Relaxed surfaces of YSb4Li3BaCd2 (P3m1)

Miller indices refer to the conventional cell with roughly a = 4.7 Å, c = 15.6 Å. A slab's termination, or an adsorbate's site, needn't be the most stable one. Unless it was free, the lattice is the bulk crystal's, which may come from another functional.

A (0001) slab (1 Ba, 2 Cd, 3 Li, 4 Sb and 1 Y atoms), relaxed in r2SCAN with the first 3 atoms held:
11
Lattice="4.6778 0 0 -2.3389 4.0511 0 0 0 30.0225" pbc="T T F"
Sb 0 2.701 13.84
Cd 2.339 1.35 14.72
Cd 0 2.701 16.745
Li 0 0 8.158
Li 0 2.701 8.956
Sb 2.339 1.35 9.189
Ba 0 0 11.638
Sb 2.339 1.35 17.751
Y 0 0 19.667
Sb 0 2.701 21.177
Li 2.339 1.35 22

A (11-20) slab (5 Ba, 10 Cd, 15 Li, 20 Sb and 5 Y atoms), relaxed in r2SCAN with the first 11 atoms held:
55
Lattice="8.1023 0 0 0 15.5868 0 0 0 25.1557" pbc="T T F"
Sb 2.701 1.597 12.578
Li 5.402 2.47 12.578
Li 0 3.834 12.578
Li 2.701 4.569 12.578
Sb 5.402 5.252 12.578
Ba 0 7.444 12.578
Sb 2.701 9.774 12.578
Cd 5.402 10.654 12.578
Cd 2.701 12.679 12.578
Sb 5.402 13.762 12.578
Y 0 15.577 12.578
Sb 2.582 10.044 7.482
Li 5.042 2.423 7.798
Sb 5.535 5.116 7.835
Ba 8.022 7.393 7.803
Sb 5.499 13.775 7.811
Sb 2.387 1.495 7.921
Li 2.902 4.313 7.867
Cd 2.834 12.793 8.06
Li 7.97 3.525 8.234
Cd 5.168 10.835 8.2
Y 8.058 15.459 8.44
Ba 4.074 7.441 10.017
Sb 1.383 5.286 10.11
Cd 1.475 10.432 10.071
Sb 6.812 9.708 10.188
Cd 6.652 12.686 10.204
Y 3.937 15.555 10.161
Sb 6.648 1.68 10.288
Li 1.365 2.471 10.314
Li 4.163 3.845 10.294
Li 6.761 4.716 10.267
Sb 1.299 13.645 10.35
Li 1.365 2.471 14.841
Sb 1.299 13.645 14.806
Sb 6.648 1.68 14.868
Li 4.163 3.845 14.862
Li 6.761 4.716 14.889
Sb 1.383 5.286 15.045
Sb 6.812 9.708 14.968
Cd 6.652 12.686 14.951
Y 3.937 15.555 14.995
Ba 4.074 7.441 15.139
Cd 1.475 10.432 15.085
Y 8.058 15.459 16.716
Li 7.97 3.525 16.922
Cd 5.168 10.835 16.956
Cd 2.834 12.793 17.096
Sb 2.387 1.495 17.235
Li 2.902 4.313 17.289
Sb 5.535 5.116 17.321
Sb 5.499 13.775 17.344
Li 5.042 2.423 17.357
Ba 8.022 7.393 17.353
Sb 2.582 10.044 17.673

A (0001) slab (1 Ba, 2 Cd, 3 Li, 4 Sb and 1 Y atoms), relaxed in r2SCAN with the first 5 atoms held:
11
Lattice="4.6778 0 0 -2.3389 4.0511 0 0 0 29.3619" pbc="T T F"
Sb 0 2.701 12.405
Li 2.339 1.35 13.278
Li 0 0 14.642
Li 0 2.701 15.377
Sb 2.339 1.35 16.06
Cd 0 2.701 8.304
Sb 2.339 1.35 8.832
Y 0 0 10.841
Ba 0 0 18.331
Sb 0 2.701 20.686
Cd 2.339 1.35 21.218

A (01-12) slab (3 Ba, 6 Cd, 9 Li, 12 Sb and 3 Y atoms), relaxed in r2SCAN with the first 11 atoms held:
33
Lattice="4.6778 0 0 0 17.5669 0 0 0 25.8702" pbc="T T F"
Cd 0 13.741 11.495
Li 2.339 4.677 11.64
Sb 2.339 15.325 12.193
Sb 0 5.906 12.523
Y 0 17.558 12.554
Ba 2.339 8.473 12.711
Sb 0 11.164 12.834
Sb 2.339 2.04 13.011
Cd 2.339 12.567 13.627
Li 0 3.437 13.807
Li 2.339 5.271 14.376
Li 0 2.697 8.071
Cd 2.339 12.01 8.607
Sb 0 13.651 8.594
Sb 2.339 4.038 8.901
Sb 2.339 9.242 8.941
Ba 0 6.467 8.975
Y 2.339 15.755 9.262
Sb 0 0.181 9.5
Li 2.339 1.596 10.096
Cd 0 10.217 10.153
Li 0 3.353 10.7
Cd 2.339 15.849 14.996
Li 0 6.559 15.158
Y 2.339 1.894 15.971
Sb 0 17.263 15.961
Ba 0 10.425 16.302
Sb 2.339 7.791 16.366
Sb 2.339 13.044 16.511
Sb 0 3.856 16.619
Cd 0 14.529 16.649
Li 2.339 5.123 17.208
Li 0 6.802 17.646

A (01-13) slab (4 Ba, 8 Cd, 12 Li, 16 Sb and 4 Y atoms), relaxed in r2SCAN with the first 18 atoms held:
44
Lattice="4.6778 0 0 -2.3389 19.765 0 0 0 27.821" pbc="T T F"
Y 0 17.266 11.443
Sb 2.339 15.005 11.493
Sb 2.339 19.364 11.519
Li 2.339 1.117 12.048
Li 0 3.024 12.274
Li 2.339 4.434 12.887
Sb 0 11.03 12.881
Ba 2.339 8.361 13.249
Cd 2.339 12.554 13.405
Sb 0 5.803 13.531
Cd 2.339 15.811 14.29
Y 2.339 19.757 14.638
Sb 2.339 2.09 14.714
Sb 0 17.496 14.688
Li 0 3.608 15.242
Li 2.339 5.515 15.468
Li 0 6.925 16.081
Sb 2.339 13.521 16.076
Sb 0 12.784 8.098
Sb 0 17.06 8.357
Cd 2.339 11.149 8.467
Y 2.339 14.954 8.53
Li 2.339 18.223 8.958
Sb 2.339 8.485 9.326
Li 2.339 0.219 9.559
Li 0 1.976 9.802
Ba 0 5.768 9.958
Sb 2.339 3.209 10.217
Cd 0 9.614 10.435
Cd 0 13.225 10.94
Ba 0 10.905 16.45
Sb 2.339 8.254 16.801
Cd 0 14.957 16.854
Cd 0 18.385 17.405
Y 2.339 2.471 17.667
Sb 0 0.283 17.904
Sb 0 4.457 17.895
Li 2.339 5.915 18.303
Li 0 8.304 18.557
Cd 2.339 17.52 19.216
Li 2.339 9.785 19.292
Sb 0 16.058 19.497
Sb 0 10.945 19.807
Ba 2.339 13.319 19.861
